Relaxed surfaces of Hf7Cu10 (Cmce)

Miller indices refer to the conventional cell with roughly a = 12.5 Å, b = 9.2 Å, c = 9.2 Å. A slab's termination, or an adsorbate's site, needn't be the most stable one. Unless it was free, the lattice is the bulk crystal's, which may come from another functional.

A (001) slab (20 Cu and 14 Hf atoms), relaxed in r2SCAN with the first 17 atoms held:
34
Lattice="7.7714 0 0 -2.3353 7.4122 0 0 0 23.4078" pbc="T T F"
Cu 4.61 6.286 6.5
Cu 5.555 4.043 7.136
Cu 2.187 6.513 7.136
Hf 2.881 3.928 7.228
Hf 5.84 1.383 7.286
Hf -0.436 5.986 7.286
Cu 2.909 1.224 7.452
Cu 0.293 3.142 7.452
Cu 0.529 0.721 8.117
Hf 4.411 6.015 8.962
Cu 4.279 2.748 9.085
Cu 1.335 4.907 9.085
Hf 3.954 0.093 9.502
Hf -1.099 3.799 9.502
Cu 6.389 1.201 9.919
Cu -0.775 6.454 9.919
Hf 1.693 2.309 10.042
Cu 3.297 4.496 10.838
Cu 5.837 4.791 11.787
Cu 2.815 7.007 11.787
Hf 5.425 7.398 11.813
Cu 2.617 0.407 11.928
Hf 4.658 2.294 11.856
Cu -0.398 2.619 11.928
Hf 0.788 5.132 11.856
Cu 2.137 2.914 12.568
Hf 3.733 5.09 13.486
Cu 6.218 0.919 13.766
Cu -0.993 6.207 13.766
Hf 6.409 3.58 14.202
Hf 1.489 7.188 14.202
Hf 1.079 1.471 14.373
Cu 3.809 2.465 14.392
Cu 1.206 4.373 14.392

A (001) slab (20 Cu and 14 Hf atoms), relaxed in r2SCAN with the first 17 atoms held:
34
Lattice="7.7714 0 0 -2.3353 7.4122 0 0 0 23.4078" pbc="T T F"
Hf 1.071 1.46 6.539
Cu 3.837 2.461 6.539
Cu 1.194 4.399 6.539
Hf 6.417 3.573 6.767
Hf 1.479 7.194 6.767
Cu 6.206 0.922 7.17
Cu -0.986 6.196 7.17
Hf 3.738 5.097 7.418
Cu 2.133 2.909 8.328
Cu 2.588 0.425 9.037
Cu -0.373 2.596 9.037
Hf 0 0 9.098
Hf 4.628 2.306 9.098
Hf 0.808 5.107 9.098
Cu 5.809 4.816 9.159
Cu 2.848 6.988 9.159
Cu 3.297 4.496 10.042
Cu 6.381 1.214 10.996
Hf 1.691 2.306 10.98
Cu -0.76 6.451 10.996
Hf 3.939 0.12 11.395
Hf -1.069 3.793 11.395
Cu 4.286 2.791 11.882
Cu 1.374 4.927 11.882
Hf 4.406 6.008 11.894
Cu 0.514 0.701 12.814
Cu 2.903 1.239 13.47
Cu 0.309 3.141 13.47
Hf 5.843 1.397 13.628
Hf -0.424 5.993 13.628
Hf 2.906 3.962 13.738
Cu 5.576 4.057 13.769
Cu 2.194 6.538 13.769
Cu 4.621 6.301 14.372

A (001) slab with H added as an adsorbate (20 Cu, 1 H and 14 Hf atoms), relaxed in r2SCAN with the first 17 atoms held:
35
Lattice="7.7714 0 0 -2.3353 7.4122 0 0 0 23.4078" pbc="T T F"
Cu 4.61 6.286 6.5
Cu 5.555 4.043 7.136
Cu 2.187 6.513 7.136
Hf 2.881 3.928 7.228
Hf 5.84 1.383 7.286
Hf -0.436 5.986 7.286
Cu 2.909 1.224 7.452
Cu 0.293 3.142 7.452
Cu 0.529 0.721 8.117
Hf 4.411 6.015 8.962
Cu 4.279 2.748 9.085
Cu 1.335 4.907 9.085
Hf 3.954 0.093 9.502
Hf -1.099 3.799 9.502
Cu 6.389 1.201 9.919
Cu -0.775 6.454 9.919
Hf 1.693 2.309 10.042
Cu 3.301 4.491 10.835
Cu 5.842 4.785 11.786
Cu 2.82 7.008 11.787
Hf 5.424 7.4 11.815
Cu 2.614 0.409 11.914
Hf 4.669 2.286 11.871
Cu -0.389 2.626 11.93
Hf 0.788 5.127 11.858
Cu 2.161 2.917 12.565
Hf 3.745 5.084 13.464
Cu -1.001 6.209 13.742
Cu 6.226 0.928 13.76
Hf 6.397 3.597 14.21
Hf 1.467 7.246 14.18
Hf 1.072 1.518 14.366
Cu 1.213 4.416 14.373
Cu 3.778 2.544 14.482
H 2.882 1.254 15.378

A (001) slab with H added as an adsorbate (20 Cu, 1 H and 14 Hf atoms), relaxed in r2SCAN with the first 17 atoms held:
35
Lattice="7.7714 0 0 -2.3353 7.4122 0 0 0 23.4078" pbc="T T F"
Hf 1.071 1.46 6.539
Cu 3.837 2.461 6.539
Cu 1.194 4.399 6.539
Hf 6.417 3.573 6.767
Hf 1.479 7.194 6.767
Cu 6.206 0.922 7.17
Cu -0.986 6.196 7.17
Hf 3.738 5.097 7.418
Cu 2.133 2.909 8.328
Cu 2.588 0.425 9.037
Cu -0.373 2.596 9.037
Hf 0 0 9.098
Hf 4.628 2.306 9.098
Hf 0.808 5.107 9.098
Cu 5.809 4.816 9.159
Cu 2.848 6.988 9.159
Cu 3.297 4.496 10.042
Cu 6.384 1.214 11.006
Hf 1.687 2.306 10.979
Cu -0.754 6.452 11.01
Hf 3.94 0.142 11.418
Hf -1.082 3.798 11.385
Cu 1.393 4.935 11.83
Cu 4.255 2.818 11.91
Hf 4.394 6.001 11.9
Cu 0.534 0.653 12.815
Cu 0.297 3.065 13.405
Cu 2.887 1.277 13.472
Hf 5.851 1.403 13.616
Cu 5.535 4.072 13.749
Hf -0.367 5.933 13.659
Hf 2.822 4.03 13.792
Cu 2.176 6.592 13.871
Cu 4.665 6.337 14.352
H 1.426 5.358 14.768

A (001) slab with CH3 added as an adsorbate (1 C, 20 Cu, 3 H and 14 Hf atoms), relaxed in r2SCAN with the first 17 atoms held:
38
Lattice="7.7714 0 0 -2.3353 7.4122 0 0 0 23.4078" pbc="T T F"
Cu 4.61 6.286 6.5
Cu 5.555 4.043 7.136
Cu 2.187 6.513 7.136
Hf 2.881 3.928 7.228
Hf 5.84 1.383 7.286
Hf -0.436 5.986 7.286
Cu 2.909 1.224 7.452
Cu 0.293 3.142 7.452
Cu 0.529 0.721 8.117
Hf 4.411 6.015 8.962
Cu 4.279 2.748 9.085
Cu 1.335 4.907 9.085
Hf 3.954 0.093 9.502
Hf -1.099 3.799 9.502
Cu 6.389 1.201 9.919
Cu -0.775 6.454 9.919
Hf 1.693 2.309 10.042
Cu 3.292 4.496 10.837
Cu 5.821 4.798 11.75
Hf 7.74 0 11.816
Cu 2.795 7.024 11.812
Cu 2.603 0.41 11.922
Hf 4.666 2.285 11.861
Cu -0.39 2.624 11.929
Hf 0.785 5.131 11.858
Cu 2.158 2.914 12.583
Hf 3.732 5.129 13.457
Cu -1.03 6.18 13.667
Cu 6.207 0.929 13.791
Hf 6.449 3.601 14.187
Hf 1.41 7.24 14.245
Hf 1.114 1.496 14.426
Cu 3.941 2.583 14.36
Cu 1.228 4.414 14.382
C 2.356 0.646 16.161
H 1.428 0.158 16.518
H 2.397 1.648 16.63
H 3.153 0.079 16.666

A (001) slab with CH3 added as an adsorbate (1 C, 20 Cu, 3 H and 14 Hf atoms), relaxed in r2SCAN with the first 17 atoms held:
38
Lattice="7.7714 0 0 -2.3353 7.4122 0 0 0 23.4078" pbc="T T F"
Hf 1.071 1.46 6.539
Cu 3.837 2.461 6.539
Cu 1.194 4.399 6.539
Hf 6.417 3.573 6.767
Hf 1.479 7.194 6.767
Cu 6.206 0.922 7.17
Cu -0.986 6.196 7.17
Hf 3.738 5.097 7.418
Cu 2.133 2.909 8.328
Cu 2.588 0.425 9.037
Cu -0.373 2.596 9.037
Hf 0 0 9.098
Hf 4.628 2.306 9.098
Hf 0.808 5.107 9.098
Cu 5.809 4.816 9.159
Cu 2.848 6.988 9.159
Cu 3.297 4.496 10.042
Cu 6.381 1.221 11.006
Hf 1.687 2.304 10.979
Cu -0.756 6.457 10.999
Hf 3.952 0.103 11.386
Hf -1.06 3.8 11.43
Cu 4.279 2.807 11.847
Cu 1.401 4.907 11.898
Hf 4.409 5.986 11.899
Cu 0.453 0.706 12.808
Cu 2.807 1.206 13.367
Cu 0.353 3.134 13.469
Hf -0.424 5.994 13.602
Hf 5.777 1.435 13.66
Cu 2.216 6.509 13.744
Hf 2.975 3.924 13.793
Cu 5.607 4.052 13.89
Cu 4.643 6.387 14.343
C 4.645 2.945 15.453
H 4.822 1.866 15.692
H 3.583 3.01 15.801
H 5.194 3.492 16.223

A (001) slab with O added as an adsorbate (20 Cu, 14 Hf and 1 O atoms), relaxed in r2SCAN with the first 17 atoms held:
35
Lattice="7.7714 0 0 -2.3353 7.4122 0 0 0 23.4078" pbc="T T F"
Cu 4.61 6.286 6.5
Cu 5.555 4.043 7.136
Cu 2.187 6.513 7.136
Hf 2.881 3.928 7.228
Hf 5.84 1.383 7.286
Hf -0.436 5.986 7.286
Cu 2.909 1.224 7.452
Cu 0.293 3.142 7.452
Cu 0.529 0.721 8.117
Hf 4.411 6.015 8.962
Cu 4.279 2.748 9.085
Cu 1.335 4.907 9.085
Hf 3.954 0.093 9.502
Hf -1.099 3.799 9.502
Cu 6.389 1.201 9.919
Cu -0.775 6.454 9.919
Hf 1.693 2.309 10.042
Cu 3.291 4.483 10.829
Cu 5.818 4.796 11.746
Hf 7.749 0.004 11.815
Cu 2.82 7.006 11.79
Hf 4.663 2.266 11.88
Cu -0.403 2.639 11.917
Hf 0.79 5.136 11.859
Cu 2.606 0.424 11.983
Cu 2.154 2.921 12.572
Hf 3.758 5.08 13.45
Cu -1.027 6.188 13.672
Cu 6.226 0.914 13.757
Hf 6.432 3.614 14.17
Hf 1.466 7.205 14.276
Hf 1.127 1.536 14.445
Cu 1.217 4.406 14.367
Cu 3.876 2.594 14.475
O 2.751 1.027 15.441

A (001) slab with O added as an adsorbate (20 Cu, 14 Hf and 1 O atoms), relaxed in r2SCAN with the first 17 atoms held:
35
Lattice="7.7714 0 0 -2.3353 7.4122 0 0 0 23.4078" pbc="T T F"
Hf 1.071 1.46 6.539
Cu 3.837 2.461 6.539
Cu 1.194 4.399 6.539
Hf 6.417 3.573 6.767
Hf 1.479 7.194 6.767
Cu 6.206 0.922 7.17
Cu -0.986 6.196 7.17
Hf 3.738 5.097 7.418
Cu 2.133 2.909 8.328
Cu 2.588 0.425 9.037
Cu -0.373 2.596 9.037
Hf 0 0 9.098
Hf 4.628 2.306 9.098
Hf 0.808 5.107 9.098
Cu 5.809 4.816 9.159
Cu 2.848 6.988 9.159
Cu 3.297 4.496 10.042
Cu 6.377 1.206 11.032
Hf 1.689 2.297 10.979
Cu -0.769 6.461 11.007
Hf 3.96 0.104 11.378
Hf -1.038 3.786 11.424
Cu 4.25 2.838 11.811
Cu 1.444 4.885 11.917
Hf 4.404 5.959 11.927
Cu 0.375 0.73 12.826
Cu 2.736 1.202 13.326
Cu 0.349 3.123 13.486
Hf -0.387 6.042 13.588
Cu 2.259 6.479 13.725
Hf 5.581 1.538 13.8
Cu 5.68 4.181 13.835
Hf 3.056 3.813 13.95
Cu 4.641 6.442 14.37
O 4.481 2.802 14.927

A (001) slab with CO added as an adsorbate (1 C, 20 Cu, 14 Hf and 1 O atoms), relaxed in r2SCAN with the first 17 atoms held:
36
Lattice="7.7714 0 0 -2.3353 7.4122 0 0 0 23.4078" pbc="T T F"
Cu 4.61 6.286 6.5
Cu 5.555 4.043 7.136
Cu 2.187 6.513 7.136
Hf 2.881 3.928 7.228
Hf 5.84 1.383 7.286
Hf -0.436 5.986 7.286
Cu 2.909 1.224 7.452
Cu 0.293 3.142 7.452
Cu 0.529 0.721 8.117
Hf 4.411 6.015 8.962
Cu 4.279 2.748 9.085
Cu 1.335 4.907 9.085
Hf 3.954 0.093 9.502
Hf -1.099 3.799 9.502
Cu 6.389 1.201 9.919
Cu -0.775 6.454 9.919
Hf 1.693 2.309 10.042
Cu 3.281 4.485 10.832
Cu 5.826 4.812 11.732
Hf 7.765 0.011 11.824
Cu 2.832 7.008 11.778
Cu 2.605 0.414 11.936
Hf 4.642 2.27 11.869
Cu -0.414 2.636 11.899
Hf 0.782 5.133 11.861
Cu 2.142 2.905 12.602
Hf 3.755 5.068 13.429
Cu 6.215 0.925 13.737
Cu -1.022 6.181 13.703
Hf 6.403 3.593 14.132
Cu 1.189 4.429 14.334
Hf 1.461 7.192 14.271
Hf 1.064 1.493 14.485
Cu 3.94 2.482 14.455
C 2.891 1.034 15.66
O 1.99 1.638 16.348

A (001) slab with S added as an adsorbate (20 Cu, 14 Hf and 1 S atoms), relaxed in r2SCAN with the first 17 atoms held:
35
Lattice="7.7714 0 0 -2.3353 7.4122 0 0 0 23.4078" pbc="T T F"
Cu 4.61 6.286 6.5
Cu 5.555 4.043 7.136
Cu 2.187 6.513 7.136
Hf 2.881 3.928 7.228
Hf 5.84 1.383 7.286
Hf -0.436 5.986 7.286
Cu 2.909 1.224 7.452
Cu 0.293 3.142 7.452
Cu 0.529 0.721 8.117
Hf 4.411 6.015 8.962
Cu 4.279 2.748 9.085
Cu 1.335 4.907 9.085
Hf 3.954 0.093 9.502
Hf -1.099 3.799 9.502
Cu 6.389 1.201 9.919
Cu -0.775 6.454 9.919
Hf 1.693 2.309 10.042
Cu 3.294 4.482 10.828
Cu 5.828 4.792 11.757
Cu 2.823 7.004 11.78
Hf 5.42 7.408 11.81
Hf 4.654 2.275 11.882
Cu -0.398 2.633 11.922
Hf 0.795 5.13 11.855
Cu 2.614 0.419 11.955
Cu 2.152 2.911 12.583
Hf 3.752 5.088 13.454
Cu 6.228 0.916 13.74
Cu -0.992 6.199 13.685
Hf 6.391 3.609 14.178
Cu 1.179 4.426 14.344
Hf 1.491 7.21 14.256
Hf 1.052 1.535 14.437
Cu 3.826 2.575 14.488
S 2.822 1.149 16.082

A (001) slab with S added as an adsorbate (20 Cu, 14 Hf and 1 S atoms), relaxed in r2SCAN with the first 17 atoms held:
35
Lattice="7.7714 0 0 -2.3353 7.4122 0 0 0 23.4078" pbc="T T F"
Hf 1.071 1.46 6.539
Cu 3.837 2.461 6.539
Cu 1.194 4.399 6.539
Hf 6.417 3.573 6.767
Hf 1.479 7.194 6.767
Cu 6.206 0.922 7.17
Cu -0.986 6.196 7.17
Hf 3.738 5.097 7.418
Cu 2.133 2.909 8.328
Cu 2.588 0.425 9.037
Cu -0.373 2.596 9.037
Hf 0 0 9.098
Hf 4.628 2.306 9.098
Hf 0.808 5.107 9.098
Cu 5.809 4.816 9.159
Cu 2.848 6.988 9.159
Cu 3.297 4.496 10.042
Cu 6.385 1.208 11.015
Hf 1.7 2.303 10.99
Cu -0.766 6.428 10.986
Hf 3.927 0.129 11.4
Hf -1.067 3.787 11.416
Cu 4.275 2.808 11.84
Cu 1.371 4.919 11.85
Hf 4.417 6 11.891
Cu 0.541 0.704 12.815
Cu 0.307 3.125 13.441
Cu 2.991 1.196 13.59
Hf -0.396 6.001 13.594
Hf 5.815 1.408 13.715
Cu 2.25 6.493 13.698
Hf 2.894 3.922 13.787
Cu 5.597 4.074 13.853
Cu 4.673 6.366 14.333
S 4.278 2.582 15.323

A (001) slab with Cl added as an adsorbate (1 Cl, 20 Cu and 14 Hf atoms), relaxed in r2SCAN with the first 17 atoms held:
35
Lattice="7.7714 0 0 -2.3353 7.4122 0 0 0 23.4078" pbc="T T F"
Cu 4.61 6.286 6.5
Cu 5.555 4.043 7.136
Cu 2.187 6.513 7.136
Hf 2.881 3.928 7.228
Hf 5.84 1.383 7.286
Hf -0.436 5.986 7.286
Cu 2.909 1.224 7.452
Cu 0.293 3.142 7.452
Cu 0.529 0.721 8.117
Hf 4.411 6.015 8.962
Cu 4.279 2.748 9.085
Cu 1.335 4.907 9.085
Hf 3.954 0.093 9.502
Hf -1.099 3.799 9.502
Cu 6.389 1.201 9.919
Cu -0.775 6.454 9.919
Hf 1.693 2.309 10.042
Cu 3.295 4.488 10.837
Hf 7.751 0.002 11.807
Cu 5.827 4.793 11.762
Cu 2.806 7.017 11.798
Cu 2.614 0.407 11.923
Hf 4.663 2.285 11.87
Cu -0.391 2.628 11.93
Hf 0.793 5.128 11.852
Cu 2.152 2.902 12.591
Hf 3.746 5.131 13.458
Cu -1.005 6.204 13.673
Cu 6.201 0.936 13.768
Hf 6.43 3.616 14.192
Hf 1.457 7.208 14.238
Hf 1.035 1.506 14.407
Cu 3.884 2.582 14.394
Cu 1.215 4.414 14.363
Cl 2.651 0.94 16.285

A (001) slab with Cl added as an adsorbate (1 Cl, 20 Cu and 14 Hf atoms), relaxed in r2SCAN with the first 17 atoms held:
35
Lattice="7.7714 0 0 -2.3353 7.4122 0 0 0 23.4078" pbc="T T F"
Hf 1.071 1.46 6.539
Cu 3.837 2.461 6.539
Cu 1.194 4.399 6.539
Hf 6.417 3.573 6.767
Hf 1.479 7.194 6.767
Cu 6.206 0.922 7.17
Cu -0.986 6.196 7.17
Hf 3.738 5.097 7.418
Cu 2.133 2.909 8.328
Cu 2.588 0.425 9.037
Cu -0.373 2.596 9.037
Hf 0 0 9.098
Hf 4.628 2.306 9.098
Hf 0.808 5.107 9.098
Cu 5.809 4.816 9.159
Cu 2.848 6.988 9.159
Cu 3.297 4.496 10.042
Cu 6.384 1.216 11.015
Hf 1.694 2.309 10.988
Cu -0.761 6.444 10.996
Hf 3.947 0.118 11.382
Hf -1.069 3.791 11.409
Cu 4.273 2.823 11.892
Cu 1.393 4.912 11.881
Hf 4.401 5.989 11.901
Cu 0.469 0.708 12.808
Cu 2.84 1.208 13.395
Cu 0.323 3.13 13.45
Hf -0.391 6.021 13.595
Hf 5.785 1.415 13.683
Cu 2.226 6.508 13.716
Hf 2.9 3.944 13.816
Cu 5.629 4.115 13.799
Cu 4.655 6.384 14.336
Cl 4.402 2.722 15.543

A (001) slab with Cl added as an adsorbate (1 Cl, 20 Cu and 14 Hf atoms), relaxed in r2SCAN with the first 17 atoms held:
35
Lattice="7.7714 0 0 -2.3353 7.4122 0 0 0 23.4078" pbc="T T F"
Cu 4.61 6.286 6.5
Cu 5.555 4.043 7.136
Cu 2.187 6.513 7.136
Hf 2.881 3.928 7.228
Hf 5.84 1.383 7.286
Hf -0.436 5.986 7.286
Cu 2.909 1.224 7.452
Cu 0.293 3.142 7.452
Cu 0.529 0.721 8.117
Hf 4.411 6.015 8.962
Cu 4.279 2.748 9.085
Cu 1.335 4.907 9.085
Hf 3.954 0.093 9.502
Hf -1.099 3.799 9.502
Cu 6.389 1.201 9.919
Cu -0.775 6.454 9.919
Hf 1.693 2.309 10.042
Cu 3.291 4.488 10.838
Hf 0.006 0.008 11.823
Cu 5.833 4.81 11.762
Cu 2.835 7.009 11.762
Cu 2.629 0.402 11.904
Hf 4.642 2.292 11.851
Cu -0.407 2.628 11.904
Hf 0.791 5.116 11.851
Cu 2.114 2.883 12.62
Hf 3.745 5.106 13.45
Cu 6.21 0.916 13.733
Cu -0.993 6.198 13.733
Hf 6.427 3.564 14.148
Hf 1.468 7.201 14.148
Cu 3.869 2.473 14.365
Cu 1.196 4.433 14.365
Hf 1.067 1.454 14.591
Cl 1.076 1.468 16.921

A (001) slab with OH added as an adsorbate (20 Cu, 1 H, 14 Hf and 1 O atoms), relaxed in r2SCAN with the first 17 atoms held:
36
Lattice="7.7714 0 0 -2.3353 7.4122 0 0 0 23.4078" pbc="T T F"
Cu 4.61 6.286 6.5
Cu 5.555 4.043 7.136
Cu 2.187 6.513 7.136
Hf 2.881 3.928 7.228
Hf 5.84 1.383 7.286
Hf -0.436 5.986 7.286
Cu 2.909 1.224 7.452
Cu 0.293 3.142 7.452
Cu 0.529 0.721 8.117
Hf 4.411 6.015 8.962
Cu 4.279 2.748 9.085
Cu 1.335 4.907 9.085
Hf 3.954 0.093 9.502
Hf -1.099 3.799 9.502
Cu 6.389 1.201 9.919
Cu -0.775 6.454 9.919
Hf 1.693 2.309 10.042
Cu 3.291 4.493 10.836
Cu 5.821 4.801 11.748
Hf 7.737 0.008 11.812
Cu 2.795 7.019 11.812
Hf 4.669 2.282 11.852
Cu -0.393 2.631 11.926
Hf 0.794 5.129 11.864
Cu 2.606 0.414 11.957
Cu 2.16 2.905 12.579
Hf 3.747 5.129 13.463
Cu -1.026 6.195 13.648
Cu 6.197 0.935 13.788
Hf 6.459 3.62 14.191
Hf 1.443 7.202 14.278
Hf 1.078 1.516 14.415
Cu 3.947 2.617 14.352
Cu 1.263 4.384 14.393
O 2.502 0.715 15.778
H 2.854 1.223 16.52

A (001) slab with OH added as an adsorbate (20 Cu, 1 H, 14 Hf and 1 O atoms), relaxed in r2SCAN with the first 17 atoms held:
36
Lattice="7.7714 0 0 -2.3353 7.4122 0 0 0 23.4078" pbc="T T F"
Hf 1.071 1.46 6.539
Cu 3.837 2.461 6.539
Cu 1.194 4.399 6.539
Hf 6.417 3.573 6.767
Hf 1.479 7.194 6.767
Cu 6.206 0.922 7.17
Cu -0.986 6.196 7.17
Hf 3.738 5.097 7.418
Cu 2.133 2.909 8.328
Cu 2.588 0.425 9.037
Cu -0.373 2.596 9.037
Hf 0 0 9.098
Hf 4.628 2.306 9.098
Hf 0.808 5.107 9.098
Cu 5.809 4.816 9.159
Cu 2.848 6.988 9.159
Cu 3.297 4.496 10.042
Cu 6.376 1.214 11.02
Hf 1.691 2.303 10.984
Cu -0.764 6.454 11
Hf 3.952 0.105 11.383
Hf -1.042 3.788 11.411
Cu 4.273 2.836 11.856
Cu 1.42 4.9 11.906
Hf 4.404 5.985 11.909
Cu 0.41 0.73 12.825
Cu 2.779 1.21 13.348
Cu 0.338 3.145 13.484
Hf -0.4 6.041 13.596
Hf 5.687 1.476 13.71
Cu 2.223 6.499 13.742
Cu 5.658 4.161 13.794
Hf 2.984 3.903 13.85
Cu 4.635 6.412 14.356
O 4.445 2.765 15.056
H 4.639 2.938 15.984

A (001) slab with OH added as an adsorbate (20 Cu, 1 H, 14 Hf and 1 O atoms), relaxed in r2SCAN with the first 17 atoms held:
36
Lattice="7.7714 0 0 -2.3353 7.4122 0 0 0 23.4078" pbc="T T F"
Cu 4.61 6.286 6.5
Cu 5.555 4.043 7.136
Cu 2.187 6.513 7.136
Hf 2.881 3.928 7.228
Hf 5.84 1.383 7.286
Hf -0.436 5.986 7.286
Cu 2.909 1.224 7.452
Cu 0.293 3.142 7.452
Cu 0.529 0.721 8.117
Hf 4.411 6.015 8.962
Cu 4.279 2.748 9.085
Cu 1.335 4.907 9.085
Hf 3.954 0.093 9.502
Hf -1.099 3.799 9.502
Cu 6.389 1.201 9.919
Cu -0.775 6.454 9.919
Hf 1.693 2.309 10.042
Cu 3.289 4.484 10.832
Hf 0.008 0.012 11.834
Hf 4.642 2.292 11.848
Cu 5.83 4.817 11.758
Hf 0.792 5.115 11.848
Cu 2.842 7.008 11.759
Cu 2.63 0.403 11.901
Cu -0.406 2.631 11.901
Cu 2.112 2.879 12.623
Hf 3.733 5.09 13.45
Cu 6.213 0.931 13.739
Cu -0.979 6.205 13.738
Hf 6.419 3.579 14.132
Hf 1.485 7.198 14.132
Cu 3.875 2.465 14.371
Cu 1.187 4.437 14.371
Hf 1.077 1.467 14.65
O 1.045 1.425 16.547
H 1.142 1.572 17.484

A (001) slab with O2H added as an adsorbate (20 Cu, 1 H, 14 Hf and 2 O atoms), relaxed in r2SCAN with the first 17 atoms held:
37
Lattice="7.7714 0 0 -2.3353 7.4122 0 0 0 23.4078" pbc="T T F"
Cu 4.61 6.286 6.5
Cu 5.555 4.043 7.136
Cu 2.187 6.513 7.136
Hf 2.881 3.928 7.228
Hf 5.84 1.383 7.286
Hf -0.436 5.986 7.286
Cu 2.909 1.224 7.452
Cu 0.293 3.142 7.452
Cu 0.529 0.721 8.117
Hf 4.411 6.015 8.962
Cu 4.279 2.748 9.085
Cu 1.335 4.907 9.085
Hf 3.954 0.093 9.502
Hf -1.099 3.799 9.502
Cu 6.389 1.201 9.919
Cu -0.775 6.454 9.919
Hf 1.693 2.309 10.042
Cu 3.29 4.497 10.833
Cu 5.8 4.8 11.742
Hf 4.638 2.264 11.842
Hf 0.798 5.159 11.844
Cu 2.805 6.996 11.833
Hf 5.401 7.395 11.819
Cu -0.402 2.644 11.894
Cu 2.596 0.427 12.01
Cu 2.149 2.948 12.58
Hf 3.704 5.08 13.547
Cu 6.195 0.991 13.703
Cu -1.001 6.182 13.679
Hf 6.355 3.618 14.113
Cu 1.027 4.306 14.341
Hf 1.111 1.525 14.415
Cu 3.904 2.488 14.402
Hf 1.476 7.159 14.389
O 2.928 5.951 15.342
O 2.703 1.013 15.458
H 3.564 6.287 15.984

A (001) slab with O2H added as an adsorbate (20 Cu, 1 H, 14 Hf and 2 O atoms), relaxed in r2SCAN with the first 17 atoms held:
37
Lattice="7.7714 0 0 -2.3353 7.4122 0 0 0 23.4078" pbc="T T F"
Hf 1.071 1.46 6.539
Cu 3.837 2.461 6.539
Cu 1.194 4.399 6.539
Hf 6.417 3.573 6.767
Hf 1.479 7.194 6.767
Cu 6.206 0.922 7.17
Cu -0.986 6.196 7.17
Hf 3.738 5.097 7.418
Cu 2.133 2.909 8.328
Cu 2.588 0.425 9.037
Cu -0.373 2.596 9.037
Hf 0 0 9.098
Hf 4.628 2.306 9.098
Hf 0.808 5.107 9.098
Cu 5.809 4.816 9.159
Cu 2.848 6.988 9.159
Cu 3.297 4.496 10.042
Cu 6.366 1.2 10.992
Hf 1.693 2.309 10.983
Cu -0.769 6.433 10.992
Hf 3.927 0.108 11.395
Hf -1.077 3.778 11.395
Cu 4.259 2.811 11.911
Cu 1.401 4.907 11.91
Hf 4.406 6.007 11.891
Cu 0.518 0.704 12.808
Cu 2.933 1.186 13.448
Cu 0.251 3.153 13.447
Hf 5.854 1.396 13.606
Hf -0.426 6.002 13.606
Cu 5.576 4.071 13.747
Cu 2.208 6.54 13.747
Hf 2.882 3.928 13.931
Cu 4.633 6.316 14.347
H 1.183 1.622 15.524
O 2.3 3.123 15.573
O 1.569 2.133 16.27

A (001) slab with O2H added as an adsorbate (20 Cu, 1 H, 14 Hf and 2 O atoms), relaxed in r2SCAN with the first 17 atoms held:
37
Lattice="7.7714 0 0 -2.3353 7.4122 0 0 0 23.4078" pbc="T T F"
Hf 1.071 1.46 6.539
Cu 3.837 2.461 6.539
Cu 1.194 4.399 6.539
Hf 6.417 3.573 6.767
Hf 1.479 7.194 6.767
Cu 6.206 0.922 7.17
Cu -0.986 6.196 7.17
Hf 3.738 5.097 7.418
Cu 2.133 2.909 8.328
Cu 2.588 0.425 9.037
Cu -0.373 2.596 9.037
Hf 0 0 9.098
Hf 4.628 2.306 9.098
Hf 0.808 5.107 9.098
Cu 5.809 4.816 9.159
Cu 2.848 6.988 9.159
Cu 3.297 4.496 10.042
Cu 6.38 1.215 10.99
Hf 1.684 2.296 10.985
Cu -0.772 6.453 11.004
Hf 3.933 0.092 11.386
Hf -1.06 3.81 11.4
Cu 4.293 2.763 11.849
Cu 1.355 4.918 11.887
Hf 4.406 6.007 11.902
Cu 0.518 0.666 12.793
Cu 2.888 1.237 13.426
Cu 0.31 3.094 13.448
Hf 5.849 1.371 13.604
Hf 2.896 3.934 13.7
Cu 5.556 4.041 13.703
Cu 2.218 6.506 13.746
Hf -0.421 6.015 13.884
Cu 4.638 6.296 14.428
O -0.505 6.329 15.863
O -1.965 6.353 16.22
H 5.728 5.49 16.655

A (001) slab (20 Cu and 14 Hf atoms), relaxed in RPBE with the first 20 atoms held:
34
Lattice="7.9118 0 0 -2.3788 7.5457 0 0 0 23.5533" pbc="T T F"
Cu 6.359 0.708 6.518
Cu -1.236 6.277 6.518
Hf 3.848 5.248 6.567
Hf 6.629 3.539 6.802
Hf 1.382 7.386 6.802
Cu 4.114 2.523 7.166
Cu 1.169 4.683 7.166
Hf 1.04 1.418 7.443
Cu 4.944 6.743 8.365
Hf 5.966 1.427 9.149
Hf 2.767 3.773 9.149
Cu 5.404 4.208 9.091
Hf -0.433 6.119 9.149
Cu 2.389 6.419 9.091
Cu 3.144 1.127 9.208
Cu 0.129 3.338 9.208
Cu 0.588 0.802 10.105
Hf 4.491 6.125 10.948
Cu 4.358 2.802 11.078
Cu 1.362 4.999 11.078
Hf 4.082 0.089 11.496
Hf -1.142 3.92 11.496
Cu 6.555 1.251 11.963
Hf 1.718 2.343 12.004
Cu -0.778 6.628 11.963
Cu 3.308 4.511 12.901
Cu 5.741 5.05 13.631
Cu 3.09 6.994 13.631
Hf 4.716 2.337 13.721
Hf 0.811 5.201 13.721
Hf 0.206 0.282 13.843
Cu 2.923 0.359 13.925
Cu -0.536 2.896 13.925
Cu 1.955 2.666 14.538

A (001) slab (20 Cu and 14 Hf atoms), relaxed in RPBE with the first 18 atoms held:
34
Lattice="7.9118 0 0 -2.3788 7.5457 0 0 0 23.5533" pbc="T T F"
Cu 1.935 2.639 6.479
Cu 2.896 0.338 7.124
Cu -0.548 2.864 7.124
Hf 0.179 0.244 7.259
Hf 4.698 2.321 7.328
Hf 0.801 5.179 7.328
Cu 5.745 5.021 7.436
Cu 3.061 6.989 7.436
Cu 3.308 4.512 8.14
Hf 1.725 2.352 9.005
Cu 6.507 1.226 9.134
Cu -0.787 6.575 9.134
Hf 4.033 0.105 9.555
Hf -1.113 3.878 9.555
Cu 4.358 2.802 9.976
Cu 1.362 4.999 9.976
Hf 4.491 6.125 10.105
Cu 0.588 0.802 10.948
Cu 3.173 1.1 11.882
Cu 0.095 3.357 11.882
Hf 2.753 3.754 11.914
Hf 5.942 1.451 11.965
Cu 5.426 4.192 12.005
Hf -0.402 6.104 11.965
Cu 2.367 6.435 12.005
Cu 4.947 6.746 12.685
Hf 1.039 1.417 13.615
Cu 4.101 2.531 13.92
Cu 1.181 4.672 13.92
Hf 6.63 3.542 14.308
Hf 1.385 7.388 14.308
Hf 3.855 5.258 14.493
Cu 6.378 0.693 14.57
Cu -1.256 6.291 14.57
